Relaxed structures from a DFT study of an adlayer of Cp on Al-terminated Al3Ta(110)

They can include metastable forms and reference structures, such as a clean host or a free molecule. Learned potentials proposed many of the starting structures, and made any amorphous part.

A slab (Al66C30H30Ta18), relaxed in rev-vdW-DF2 with the first 48 atoms held:
144
Lattice="10.8783 0 0 -2.7196 12.8247 0 0 0 27.5" pbc="T T F"
Al 1.36 2.138 6
Al 4.079 2.138 6
Al 6.799 2.138 6
Al 9.518 2.138 6
Al -1.36 6.412 6
Al 1.36 6.412 6
Al 4.079 6.412 6
Al 6.799 6.412 6
Al -1.36 10.687 6
Al 1.36 10.687 6
Al 4.079 10.687 6
Al 6.799 10.687 6
Al 0 0 7.36
Ta 2.72 0 7.36
Al 5.439 0 7.36
Ta 8.159 0 7.36
Ta 0 4.275 7.36
Al 2.72 4.275 7.36
Ta 5.439 4.275 7.36
Al 8.159 4.275 7.36
Al 0 8.55 7.36
Ta 2.72 8.55 7.36
Al 5.439 8.55 7.36
Ta 8.159 8.55 7.36
Al 1.36 2.138 8.72
Al 4.079 2.138 8.72
Al 6.799 2.138 8.72
Al 9.518 2.138 8.72
Al -1.36 6.412 8.72
Al 1.36 6.412 8.72
Al 4.079 6.412 8.72
Al 6.799 6.412 8.72
Al -1.36 10.687 8.72
Al 1.36 10.687 8.72
Al 4.079 10.687 8.72
Al 6.799 10.687 8.72
Ta 0 0 10.079
Al 2.72 0 10.079
Ta 5.439 0 10.079
Al 8.159 0 10.079
Al 0 4.275 10.079
Ta 2.72 4.275 10.079
Al 5.439 4.275 10.079
Ta 8.159 4.275 10.079
Ta 0 8.55 10.079
Al 2.72 8.55 10.079
Ta 5.439 8.55 10.079
Al 8.159 8.55 10.079
Al 1.357 2.137 11.394
Al 4.083 2.132 11.427
Al 6.796 2.131 11.43
Al -1.359 6.405 11.433
Al 1.359 6.41 11.425
Al 4.074 6.405 11.418
Al 6.807 6.401 11.426
Al -1.363 10.681 11.424
Al 1.351 10.685 11.422
Al 4.07 10.696 11.422
Al 6.802 10.697 11.406
Al 9.517 2.137 11.464
Ta 0.012 4.281 12.729
Ta 5.442 4.279 12.724
Ta 2.705 8.549 12.728
Ta 8.16 8.529 12.733
Ta -0.013 12.813 12.747
Ta 8.147 0.027 12.9
Al -0.001 0.022 12.986
Al 5.418 0.022 12.966
Al 2.724 4.329 12.98
Al 8.173 4.286 12.965
Al -0.007 8.543 12.967
Al 5.432 8.522 13.007
Al 1.388 2.139 14.014
Al 6.857 10.584 14.034
Al 4.046 2.212 14.128
Al 4.067 6.446 14.138
Al 4.008 10.564 14.072
Al -1.345 10.696 14.136
Al 1.317 10.692 14.142
Al 6.732 2.259 14.178
Al -1.356 6.42 14.177
Al 1.371 6.428 14.158
Al 6.795 6.435 14.151
Al 9.599 2.212 14.293
H 8.169 0.269 14.926
C 5.482 11.989 15.315
H 7.923 4.403 15.75
H 0.278 8.721 15.812
H 4.307 0.618 15.909
H 7.632 12.075 15.894
C 6.679 11.561 16.017
H 3.36 11.854 16.038
C 8.045 5.415 16.119
C 0.106 9.747 16.124
C 4.371 11.451 16.089
C 4.753 1.579 16.163
H 0.975 3.325 16.243
H 4.184 5.203 16.17
C 3.539 6.082 16.233
H 1.593 4.954 16.286
H 8.768 9.801 16.329
C -1.177 10.364 16.321
H 6.885 0.96 16.374
C 6.182 1.789 16.358
C 9.803 2.38 16.437
H 9.224 3.314 16.392
C 2.097 5.913 16.373
H 5.941 5.927 16.548
C 9.262 6.064 16.478
C 6.964 6.273 16.453
H -0.661 5.549 16.572
C 1.09 10.632 16.629
C 0.351 2.592 16.747
H 2.139 10.376 16.733
C 4.082 2.617 16.856
H 3.003 2.744 16.905
C 3.869 7.296 16.912
H 4.856 7.745 16.98
C -0.946 11.594 17.008
C 1.622 6.997 17.138
C 8.899 7.297 17.108
C 7.519 7.432 17.076
C 6.31 2.922 17.21
C 4.902 10.752 17.208
C 6.29 10.823 17.166
C 0.422 11.755 17.196
H -1.711 12.294 17.33
C 2.701 7.852 17.433
C 9.354 1.457 17.482
C 5.041 3.439 17.481
H 0.6 7.139 17.474
H -1.289 8.022 17.53
H 6.95 8.277 17.453
H 8.34 1.099 17.626
H 7.244 3.309 17.61
H 0.899 12.589 17.703
C 0.699 1.835 17.843
H 6.975 10.436 17.918
H 2.625 8.776 17.999
H 4.314 10.274 17.989
H 4.826 4.31 18.096
C 10.411 1.136 18.299
H 1.686 1.769 18.3
H 10.375 0.457 19.151

A slab (Al66C35H35Ta18), relaxed in rev-vdW-DF2 with the first 48 atoms held:
154
Lattice="10.8783 0 0 -2.7196 12.8247 0 0 0 27.5" pbc="T T F"
Al 1.36 2.138 6
Al 4.079 2.138 6
Al 6.799 2.138 6
Al 9.518 2.138 6
Al -1.36 6.412 6
Al 1.36 6.412 6
Al 4.079 6.412 6
Al 6.799 6.412 6
Al -1.36 10.687 6
Al 1.36 10.687 6
Al 4.079 10.687 6
Al 6.799 10.687 6
Al 0 0 7.36
Ta 2.72 0 7.36
Al 5.439 0 7.36
Ta 8.159 0 7.36
Ta 0 4.275 7.36
Al 2.72 4.275 7.36
Ta 5.439 4.275 7.36
Al 8.159 4.275 7.36
Al 0 8.55 7.36
Ta 2.72 8.55 7.36
Al 5.439 8.55 7.36
Ta 8.159 8.55 7.36
Al 1.36 2.138 8.72
Al 4.079 2.138 8.72
Al 6.799 2.138 8.72
Al 9.518 2.138 8.72
Al -1.36 6.412 8.72
Al 1.36 6.412 8.72
Al 4.079 6.412 8.72
Al 6.799 6.412 8.72
Al -1.36 10.687 8.72
Al 1.36 10.687 8.72
Al 4.079 10.687 8.72
Al 6.799 10.687 8.72
Ta 0 0 10.079
Al 2.72 0 10.079
Ta 5.439 0 10.079
Al 8.159 0 10.079
Al 0 4.275 10.079
Ta 2.72 4.275 10.079
Al 5.439 4.275 10.079
Ta 8.159 4.275 10.079
Ta 0 8.55 10.079
Al 2.72 8.55 10.079
Ta 5.439 8.55 10.079
Al 8.159 8.55 10.079
Al 6.799 10.682 11.315
Al 1.372 2.142 11.417
Al 4.077 2.123 11.43
Al 6.801 2.127 11.426
Al 9.52 2.144 11.407
Al -1.356 6.422 11.436
Al 1.354 6.422 11.424
Al 4.069 6.412 11.427
Al 6.794 6.416 11.421
Al -1.364 10.695 11.462
Al 1.366 10.677 11.476
Al 4.084 10.665 11.495
Ta 5.44 4.284 12.711
Ta 2.72 8.526 12.724
Ta 8.137 8.556 12.72
Ta 0.011 12.806 12.737
Ta 5.456 12.802 12.726
Al 0.019 0 12.943
Ta -0.002 4.289 12.876
Al 5.413 8.537 12.922
Al 2.742 4.244 12.985
Al 8.138 4.253 12.991
Al -0.01 8.627 12.984
Al 2.731 12.693 13.087
Al 6.799 10.666 13.857
Al 1.427 2.024 14.077
Al 9.464 2.03 14.054
Al 4.101 2.051 14.135
Al 6.784 2.057 14.136
Al 6.784 6.384 14.135
Al 1.397 6.482 14.111
Al 4.087 6.385 14.159
Al 9.479 6.519 14.171
Al 1.422 10.555 14.325
Al -1.384 10.753 14.282
Al 4.131 10.672 14.456
H -0.018 4.565 14.892
C -0.002 3.456 15.289
H 5.508 8.427 15.557
H 4.193 3.648 15.771
H 6.677 3.654 15.773
H 7.871 11.755 15.819
H 6.038 10.199 15.922
C 9.716 2.965 16.028
H 2.126 3.506 15.969
H 8.745 3.455 15.958
C 5.489 7.434 15.983
H 1.368 7.81 16.026
H 8.532 0.031 16.118
C 6.183 2.741 16.142
C 1.159 3.01 16.051
H -1.188 7.974 16.14
C 4.701 2.758 16.169
C 0.775 6.902 16.19
C -0.701 6.994 16.244
C -2.115 11.208 16.199
H 0.199 11.185 16.247
C 5.11 10.69 16.332
C 4.31 6.768 16.448
C 1.214 10.75 16.361
H 2.349 12.724 16.383
C 6.62 6.739 16.491
H 7.626 7.147 16.483
H 3.338 7.257 16.487
H 7.791 9.22 16.742
H 1.791 0.219 16.773
C 5.57 12.035 16.794
C 2.078 11.815 16.916
C 8.408 10.06 17.056
C -1.37 12.107 17.1
C 0.691 2.333 17.211
C 10.187 2.288 17.188
C 1.156 5.95 17.172
C 4.747 5.706 17.295
C 6.138 5.684 17.314
C -1.106 6.082 17.268
C 4.317 2.193 17.409
C 6.591 2.162 17.376
H 2.175 5.652 17.401
C 1.126 9.759 17.445
H 0.446 8.916 17.463
H 8.752 5.9 17.594
C 4.914 9.944 17.607
H 7.617 1.992 17.683
H 4.567 8.919 17.686
H 3.297 2.042 17.75
H 4.111 5.011 17.84
C 0.015 5.453 17.811
H 6.744 4.966 17.864
H 9.573 1.823 17.953
H 1.305 1.925 18.009
C 5.464 1.834 18.132
C 2.426 11.479 18.196
C 5.684 12.026 18.152
C -1.967 10.265 18.311
C -1.293 11.541 18.344
C 1.84 10.208 18.523
H 0 4.69 18.585
C 5.291 10.73 18.652
H 8.747 0.023 18.782
H 3.061 12.056 18.86
H 5.468 1.349 19.105
H 8.823 9.579 19.154
H -0.758 11.947 19.203
H 1.921 9.707 19.489
H 5.271 10.441 19.703

A slab (Al66C35H35Ta18), relaxed in rev-vdW-DF2 with the first 48 atoms held:
154
Lattice="10.8783 0 0 -2.7196 12.8247 0 0 0 27.5" pbc="T T F"
Al 1.36 2.138 6
Al 4.079 2.138 6
Al 6.799 2.138 6
Al 9.518 2.138 6
Al -1.36 6.412 6
Al 1.36 6.412 6
Al 4.079 6.412 6
Al 6.799 6.412 6
Al -1.36 10.687 6
Al 1.36 10.687 6
Al 4.079 10.687 6
Al 6.799 10.687 6
Al 0 0 7.36
Ta 2.72 0 7.36
Al 5.439 0 7.36
Ta 8.159 0 7.36
Ta 0 4.275 7.36
Al 2.72 4.275 7.36
Ta 5.439 4.275 7.36
Al 8.159 4.275 7.36
Al 0 8.55 7.36
Ta 2.72 8.55 7.36
Al 5.439 8.55 7.36
Ta 8.159 8.55 7.36
Al 1.36 2.138 8.72
Al 4.079 2.138 8.72
Al 6.799 2.138 8.72
Al 9.518 2.138 8.72
Al -1.36 6.412 8.72
Al 1.36 6.412 8.72
Al 4.079 6.412 8.72
Al 6.799 6.412 8.72
Al -1.36 10.687 8.72
Al 1.36 10.687 8.72
Al 4.079 10.687 8.72
Al 6.799 10.687 8.72
Ta 0 0 10.079
Al 2.72 0 10.079
Ta 5.439 0 10.079
Al 8.159 0 10.079
Al 0 4.275 10.079
Ta 2.72 4.275 10.079
Al 5.439 4.275 10.079
Ta 8.159 4.275 10.079
Ta 0 8.55 10.079
Al 2.72 8.55 10.079
Ta 5.439 8.55 10.079
Al 8.159 8.55 10.079
Al 6.806 10.682 11.312
Al 4.072 2.129 11.38
Al 9.518 2.144 11.37
Al 1.347 6.425 11.424
Al 4.065 6.412 11.438
Al 6.777 6.42 11.42
Al 9.512 6.426 11.439
Al 1.368 2.143 11.483
Al 6.791 2.133 11.48
Al -1.363 10.694 11.472
Al 1.375 10.676 11.481
Al 4.084 10.672 11.493
Ta -0.03 4.282 12.739
Ta 5.408 4.277 12.744
Ta 2.719 8.521 12.727
Ta 8.132 8.55 12.723
Ta 5.477 12.815 12.733
Ta 0.029 12.807 12.759
Al 5.41 8.533 12.928
Al 0.04 0.02 12.953
Al 2.687 4.228 13.016
Al 8.132 4.253 12.993
Al -0.017 8.602 12.983
Al 2.756 12.699 13.104
Al 6.819 10.679 13.841
Al 4.115 2.089 13.976
Al 9.544 2.122 13.972
Al 1.349 6.373 14.134
Al 4.062 6.383 14.183
Al 6.776 6.374 14.152
Al 9.498 6.416 14.19
Al 1.403 2.028 14.309
Al 6.836 2.047 14.272
Al 1.449 10.535 14.346
Al -1.367 10.808 14.325
Al 4.14 10.686 14.439
H 5.615 8.444 15.575
H 6.53 3.798 15.711
H 0.858 3.659 15.84
H 1.273 7.933 15.947
H 5.988 10.276 15.904
H 7.903 11.743 15.942
C 5.548 7.444 15.981
H 8.46 0.115 16.102
C 1.381 2.773 16.24
C 6.965 2.885 16.156
C -0.739 6.989 16.219
C 0.73 7.012 16.164
H -1.294 7.934 16.166
H 7.7 9.038 16.189
H 0.989 12.786 16.158
H 3.481 3.628 16.293
H 9.121 3.587 16.302
H 0.061 10.216 16.31
C 5.06 10.76 16.322
C -2.165 11.062 16.277
C 4.327 6.816 16.406
H 3.384 7.36 16.446
C 1.116 10.521 16.428
C 6.632 6.7 16.52
H 7.658 7.051 16.538
C 2.712 3.041 16.795
C 8.282 3.076 16.773
C 8.281 9.744 16.774
C 1.344 11.948 16.758
C 5.534 12.104 16.772
C 1.189 6.001 17.044
H 5.095 2.015 17.077
C -1.077 5.954 17.145
H -0.356 1.697 17.219
C 6.141 2.282 17.2
H 2.221 5.742 17.243
C 0.665 2.061 17.296
C 4.704 5.733 17.261
C 6.091 5.656 17.315
H 8.8 5.658 17.441
C -1.45 11.651 17.418
H -1.047 12.653 17.423
C 0.086 5.344 17.611
C 1.697 9.798 17.558
C 4.918 10.009 17.601
H 1.61 8.731 17.742
H 4.615 8.971 17.684
H 4.03 5.066 17.792
H 6.659 4.913 17.873
C 2.055 12.027 17.93
C 2.777 2.503 18.061
C 8.231 2.61 18.066
C 8.754 9.565 18.052
C 5.705 12.091 18.126
C 6.905 2.117 18.329
H 0.141 4.488 18.281
H 5.13 0.113 18.402
C 1.505 1.908 18.373
C 2.229 10.705 18.447
C -1.424 10.754 18.455
C 5.342 10.795 18.634
H 8.796 0.092 18.729
H 3.639 2.519 18.727
H 8.63 8.666 18.657
H 9.054 2.608 18.781
H 1.27 1.381 19.298
H 6.583 1.67 19.269
H 2.681 10.458 19.405
H -0.926 10.9 19.413
H 5.392 10.494 19.681

A slab (Al66C35H35Ta18), relaxed in rev-vdW-DF2 with the first 48 atoms held:
154
Lattice="10.8783 0 0 -2.7196 12.8247 0 0 0 27.5" pbc="T T F"
Al 1.36 2.138 6
Al 4.079 2.138 6
Al 6.799 2.138 6
Al 9.518 2.138 6
Al -1.36 6.412 6
Al 1.36 6.412 6
Al 4.079 6.412 6
Al 6.799 6.412 6
Al -1.36 10.687 6
Al 1.36 10.687 6
Al 4.079 10.687 6
Al 6.799 10.687 6
Al 0 0 7.36
Ta 2.72 0 7.36
Al 5.439 0 7.36
Ta 8.159 0 7.36
Ta 0 4.275 7.36
Al 2.72 4.275 7.36
Ta 5.439 4.275 7.36
Al 8.159 4.275 7.36
Al 0 8.55 7.36
Ta 2.72 8.55 7.36
Al 5.439 8.55 7.36
Ta 8.159 8.55 7.36
Al 1.36 2.138 8.72
Al 4.079 2.138 8.72
Al 6.799 2.138 8.72
Al 9.518 2.138 8.72
Al -1.36 6.412 8.72
Al 1.36 6.412 8.72
Al 4.079 6.412 8.72
Al 6.799 6.412 8.72
Al -1.36 10.687 8.72
Al 1.36 10.687 8.72
Al 4.079 10.687 8.72
Al 6.799 10.687 8.72
Ta 0 0 10.079
Al 2.72 0 10.079
Ta 5.439 0 10.079
Al 8.159 0 10.079
Al 0 4.275 10.079
Ta 2.72 4.275 10.079
Al 5.439 4.275 10.079
Ta 8.159 4.275 10.079
Ta 0 8.55 10.079
Al 2.72 8.55 10.079
Ta 5.439 8.55 10.079
Al 8.159 8.55 10.079
Al -1.357 10.69 11.313
Al 1.347 2.135 11.425
Al 4.069 2.136 11.425
Al 6.796 2.122 11.439
Al 9.506 2.124 11.426
Al -1.346 6.41 11.398
Al 4.084 6.429 11.419
Al 6.801 6.428 11.418
Al 1.373 6.412 11.455
Al 1.357 10.675 11.51
Al 4.072 10.68 11.473
Al 6.805 10.69 11.473
Ta 2.691 0.004 12.735
Ta -0.007 4.268 12.748
Ta 5.438 4.307 12.702
Ta 2.734 8.531 12.739
Ta 8.201 8.546 12.702
Ta 5.425 12.8 12.761
Al 0.043 8.511 12.937
Al 8.148 4.225 13.011
Al 2.717 4.265 13.016
Al 5.463 8.618 12.962
Al 8.13 12.81 12.99
Al 2.688 12.734 13.087
Al -1.307 10.692 13.838
Al 1.318 2.123 14.141
Al 4.044 2.098 14.143
Al 6.78 2.054 14.149
Al 9.495 2.101 14.136
Al -1.338 6.414 14.077
Al 4.103 6.419 14.115
Al 6.83 6.362 14.136
Al 1.378 6.402 14.258
Al 4.057 10.683 14.302
Al 6.878 10.624 14.376
Al 1.365 10.523 14.474
H 4.126 3.798 15.747
H -0.881 8.3 15.662
H 6.611 3.65 15.787
H 4.853 8.259 15.751
H 8.258 9.382 15.962
H -0.492 10.497 16.011
H 3.297 0.144 16.121
C 6.056 2.767 16.136
C 4.572 2.862 16.113
C 5.175 7.275 16.077
H 7.374 7.601 16.148
H 1.636 7.841 16.073
H -2.022 12.025 16.121
C 6.565 6.878 16.223
C 10.21 1.675 16.33
C -0.529 7.469 16.271
H 5.268 10.169 16.258
C 4.277 10.676 16.344
C 0.756 1.893 16.358
C 9.589 2.948 16.362
H 8.524 3.147 16.441
C 0.961 3.305 16.431
C -0.285 3.935 16.382
H -0.474 4.996 16.353
C 0.889 7.084 16.351
C 7.596 10.145 16.399
C 0.543 10.712 16.396
H 9.74 0.704 16.468
H 1.922 3.815 16.488
H 5.131 12.767 16.471
H 1.478 1.114 16.605
C 8.226 11.424 16.774
C 0.537 12.138 16.824
C 4.404 6.387 16.857
H 3.329 6.441 16.968
C 4.582 11.975 16.975
C 6.579 5.779 17.134
C 4.125 2.295 17.337
H 3.195 8.905 17.298
C 6.392 2.135 17.36
C -1.166 7.036 17.443
C 3.563 9.923 17.396
H 7.473 5.259 17.477
C 5.27 5.479 17.504
C 1.018 6.417 17.624
C 6.911 9.714 17.63
H 7.399 1.905 17.705
H 3.088 2.229 17.658
H 8.681 7.235 17.719
C 0.508 9.974 17.69
H 6.37 8.783 17.768
H 0.493 8.9 17.806
H 1.923 5.988 18.048
C 5.222 1.838 18.068
C 7.874 11.743 18.06
H 4.967 4.665 18.158
C 0.45 12.2 18.184
C -0.217 6.384 18.261
C 4.148 11.949 18.272
C 3.525 10.679 18.533
C 7.072 10.675 18.591
H 8.154 12.653 18.591
C 0.4 10.863 18.715
H 3.118 0.276 18.793
H 5.176 1.31 19.017
H 4.285 12.733 19.015
H -0.422 5.917 19.224
H 3.082 10.382 19.482
H 6.655 10.64 19.597
H 0.309 10.606 19.77

A slab (Al66C35H35Ta18), relaxed in rev-vdW-DF2 with the first 48 atoms held:
154
Lattice="10.8783 0 0 -2.7196 12.8247 0 0 0 27.5" pbc="T T F"
Al 1.36 2.138 6
Al 4.079 2.138 6
Al 6.799 2.138 6
Al 9.518 2.138 6
Al -1.36 6.412 6
Al 1.36 6.412 6
Al 4.079 6.412 6
Al 6.799 6.412 6
Al -1.36 10.687 6
Al 1.36 10.687 6
Al 4.079 10.687 6
Al 6.799 10.687 6
Al 0 0 7.36
Ta 2.72 0 7.36
Al 5.439 0 7.36
Ta 8.159 0 7.36
Ta 0 4.275 7.36
Al 2.72 4.275 7.36
Ta 5.439 4.275 7.36
Al 8.159 4.275 7.36
Al 0 8.55 7.36
Ta 2.72 8.55 7.36
Al 5.439 8.55 7.36
Ta 8.159 8.55 7.36
Al 1.36 2.138 8.72
Al 4.079 2.138 8.72
Al 6.799 2.138 8.72
Al 9.518 2.138 8.72
Al -1.36 6.412 8.72
Al 1.36 6.412 8.72
Al 4.079 6.412 8.72
Al 6.799 6.412 8.72
Al -1.36 10.687 8.72
Al 1.36 10.687 8.72
Al 4.079 10.687 8.72
Al 6.799 10.687 8.72
Ta 0 0 10.079
Al 2.72 0 10.079
Ta 5.439 0 10.079
Al 8.159 0 10.079
Al 0 4.275 10.079
Ta 2.72 4.275 10.079
Al 5.439 4.275 10.079
Ta 8.159 4.275 10.079
Ta 0 8.55 10.079
Al 2.72 8.55 10.079
Ta 5.439 8.55 10.079
Al 8.159 8.55 10.079
Al 6.8 10.681 11.315
Al 1.373 2.141 11.417
Al 4.077 2.123 11.43
Al 6.802 2.127 11.426
Al 9.521 2.144 11.407
Al -1.355 6.421 11.435
Al 1.355 6.422 11.423
Al 4.071 6.412 11.426
Al 6.795 6.416 11.422
Al -1.363 10.695 11.463
Al 1.367 10.677 11.476
Al 4.085 10.665 11.495
Ta 5.442 4.284 12.711
Ta 2.724 8.526 12.724
Ta 8.141 8.556 12.72
Ta 0.012 12.806 12.737
Ta 5.457 12.801 12.727
Al 0.02 0 12.945
Ta -0.001 4.289 12.876
Al 5.416 8.538 12.921
Al 2.743 4.244 12.986
Al 8.14 4.253 12.99
Al -0.006 8.627 12.983
Al 2.732 12.692 13.086
Al 6.804 10.665 13.858
Al 1.424 2.024 14.077
Al 9.462 2.031 14.054
Al 4.098 2.051 14.135
Al 6.781 2.057 14.136
Al 6.791 6.382 14.137
Al 1.404 6.481 14.11
Al 4.094 6.385 14.157
Al 9.486 6.522 14.171
Al 1.427 10.552 14.324
Al -1.38 10.753 14.283
Al 4.138 10.676 14.459
H -0.015 4.567 14.89
C -0.007 3.458 15.288
H 5.494 8.429 15.553
H 6.673 3.642 15.781
H 4.189 3.653 15.767
H 7.885 11.756 15.828
H 8.737 3.473 15.949
H 6.058 10.197 15.918
C 9.705 2.975 16.023
H 2.118 3.494 15.976
C 5.49 7.437 15.98
H 1.392 7.804 16.026
H 8.551 0.031 16.114
C 6.171 2.733 16.148
C 1.147 3.005 16.055
H -1.162 7.989 16.136
C 4.689 2.759 16.166
C 0.793 6.9 16.189
C -0.682 7.006 16.245
C -2.094 11.218 16.204
C 5.132 10.69 16.332
H 0.215 11.179 16.251
C 1.231 10.745 16.36
H 2.362 12.722 16.372
C 6.634 6.748 16.473
C 4.324 6.762 16.461
H 3.346 7.238 16.502
H 7.634 7.17 16.463
H 1.822 0.238 16.728
H 7.815 9.242 16.799
C 5.592 12.036 16.792
C 2.099 11.812 16.907
C 8.439 10.086 17.087
C -1.338 12.134 17.079
C 0.671 2.331 17.213
C 10.167 2.297 17.186
C 1.166 5.943 17.169
C 4.777 5.702 17.3
C 6.168 5.689 17.302
C -1.095 6.1 17.27
C 4.295 2.196 17.404
C 6.568 2.151 17.384
H 2.182 5.632 17.395
C 1.151 9.756 17.447
H 0.474 8.911 17.47
H 8.763 5.932 17.6
C 4.94 9.944 17.608
H 7.591 1.972 17.696
H 3.271 2.052 17.739
H 4.595 8.92 17.688
H 6.785 4.976 17.844
C 0.02 5.457 17.81
H 4.151 5.003 17.852
H 9.547 1.84 17.951
H 1.278 1.918 18.013
C 5.434 1.83 18.133
C 5.711 12.028 18.149
C 2.454 11.479 18.186
C -1.922 10.316 18.333
C -1.247 11.592 18.333
C 1.871 10.208 18.519
H 0 4.694 18.584
C 5.32 10.732 18.651
H 8.775 0.025 18.778
H 3.092 12.058 18.845
H 5.429 1.345 19.106
H -2.001 9.647 19.19
H -0.701 12.013 19.177
H 1.959 9.71 19.485
H 5.303 10.444 19.703
